Relaxed point defects in Y4O5Se (P-3m1)

Each is one defect in a periodic cell, named by the atoms that it adds and removes. Nearby atoms may have rearranged, and its site needn't be the most stable one. Unless it was free, the lattice is the bulk crystal's, which may come from another functional.

Y in place of one Se atom (O35Se6Y29, charge -2, atomic moments summing to 2.2 μB), relaxed in r2SCAN:
70
Lattice="-7.4971 -6.4927 0 -9.3714 3.2464 0 0 0 -12.5903" pbc="T T T"
O -7.543 -6.253 -12.585
O -11.259 -0.151 -12.581
O -13.033 -3.203 -12.475
O -9.376 -3.235 -12.526
Y -1.956 -1.031 -11.294
Y -7.393 2.221 -11.308
Y -11.244 -4.304 -11.155
Y -7.52 -4.319 -11.191
Y -9.37 -1.16 -11.239
Y -13.058 -1.126 -11.166
Y -5.664 -1.09 -11.204
O -9.359 1.127 -10.943
O -3.806 -2.198 -10.738
O -14.992 -2.137 -10.665
O -5.581 1.051 -10.684
O -9.393 -5.41 -10.62
O -11.217 -2.178 -10.55
O -7.492 -2.146 -10.606
O -1.982 -1.168 -9.082
O -7.379 2.102 -9.095
O -9.369 -1.09 -8.962
O -11.258 -4.324 -8.879
O -7.507 -4.23 -8.94
O -13.087 -1.08 -8.902
O -5.615 -1.082 -8.902
Y -9.375 1.152 -8.705
Y -15.111 -2.212 -8.385
Y -9.269 -5.467 -8.334
Y -11.241 -2.163 -8.279
Y -3.775 -2.199 -8.341
Y -7.518 -2.133 -8.307
Y -5.588 1.077 -8.339
Se -13.306 -3.266 -6.304
Se -5.631 -3.297 -6.318
Se -9.415 -3.246 -6.3
Se -3.582 -0.024 -6.275
Se -11.19 0.092 -6.303
Se -7.463 0.057 -6.309
Y -9.296 2.272 -6.213
Y -7.579 -4.434 -4.32
Y -5.595 -1.152 -4.301
Y -9.314 -1.056 -4.267
Y -11.36 -4.263 -4.238
Y -13.114 -1.152 -4.238
Y -1.891 -1.034 -3.995
Y -7.355 2.305 -3.93
O -11.158 -2.083 -3.703
O -7.481 -2.139 -3.713
O -9.516 -5.371 -3.584
O -3.756 -2.217 -3.626
O -15.046 -2.006 -3.586
O -5.598 0.935 -3.641
O -9.341 1.053 -3.565
O -7.571 -4.284 -2.002
O -5.592 -1.118 -1.971
O -11.257 -4.302 -1.896
O -13.127 -1.073 -1.912
O -9.361 -1.11 -1.928
O -1.861 -1.106 -1.751
O -7.496 2.183 -1.676
Y -11.287 -2.157 -1.416
Y -7.473 -2.154 -1.439
Y -3.797 -2.211 -1.36
Y -15.071 -2.042 -1.355
Y -5.55 1.028 -1.376
Y -9.373 -5.343 -1.348
Y -9.362 0.998 -1.306
O -5.703 -3.247 -0.072
O -7.429 -0.13 -0.03
O -3.773 0.015 -0.008

Y in place of one Se atom (O35Se6Y29, charge -4, atomic moments summing to 2.2 μB), loosely relaxed in r2SCAN:
70
Lattice="-7.4971 -6.4927 0 -9.3714 3.2464 0 0 0 -12.5903" pbc="T T T"
O -7.677 -6.273 -12.486
O -9.37 -3.291 -12.477
O -13.001 -3.134 -12.529
Y -7.502 2.266 -11.347
Y -7.58 -4.378 -11.151
Y -11.267 -4.291 -11.163
Y -9.349 -1.204 -11.239
Y -13.011 -1.084 -11.186
Y -5.679 -1.107 -11.241
Y -1.894 -0.972 -11.238
O -9.364 1.039 -10.967
O -14.948 -2.076 -10.761
O -5.63 1.058 -10.792
O -3.79 -2.177 -10.736
O -7.475 -2.186 -10.58
O -9.487 -5.377 -10.542
O -11.221 -2.179 -10.532
O -7.333 2.11 -9.111
O -2.009 -1.198 -9.031
O -11.313 -4.305 -8.87
O -7.51 -4.219 -8.905
O -13.089 -1.084 -8.903
O -9.379 -1.086 -8.949
O -5.61 -1.076 -8.936
Y -9.363 1.203 -8.714
Y -15.136 -2.237 -8.438
Y -5.594 1.067 -8.357
Y -9.229 -5.524 -8.296
Y -11.244 -2.16 -8.276
Y -3.796 -2.206 -8.344
Y -7.523 -2.135 -8.315
Se -13.374 -3.278 -6.26
Se -9.43 -3.27 -6.307
Se -5.623 -3.308 -6.327
Se -7.419 -0.03 -6.349
Se -3.633 -0.011 -6.281
Se -11.15 0.139 -6.302
Y -9.066 2.231 -6.164
Y -7.581 -4.435 -4.316
Y -9.291 -1.072 -4.279
Y -5.597 -1.137 -4.308
Y -11.406 -4.257 -4.208
Y -13.106 -1.137 -4.213
Y -1.86 -1.034 -4.056
O -11.145 -2.068 -3.763
Y -7.359 2.384 -3.79
O -7.463 -2.165 -3.723
O -3.758 -2.168 -3.652
O -5.655 0.933 -3.67
O -9.509 -5.379 -3.626
O -15.055 -1.919 -3.567
O -9.309 1.016 -3.557
O -7.539 -4.317 -1.966
O -9.374 -1.196 -1.974
O -5.614 -1.046 -1.978
O -11.171 -4.343 -1.895
O -13.089 -0.935 -1.919
O -1.837 -1.124 -1.813
Y -11.361 -2.197 -1.473
O -7.616 2.166 -1.454
Y -9.339 -5.39 -1.36
Y -7.456 -2.172 -1.442
Y -3.808 -2.1 -1.375
Y -5.558 1.153 -1.392
Y -14.942 -2.012 -1.342
Y -9.426 0.886 -1.292
O -5.653 -3.17 -0.108
O -7.518 -0.28 -0.028
O -11.217 -0.197 -0.004
O -3.717 0.017 -0.026
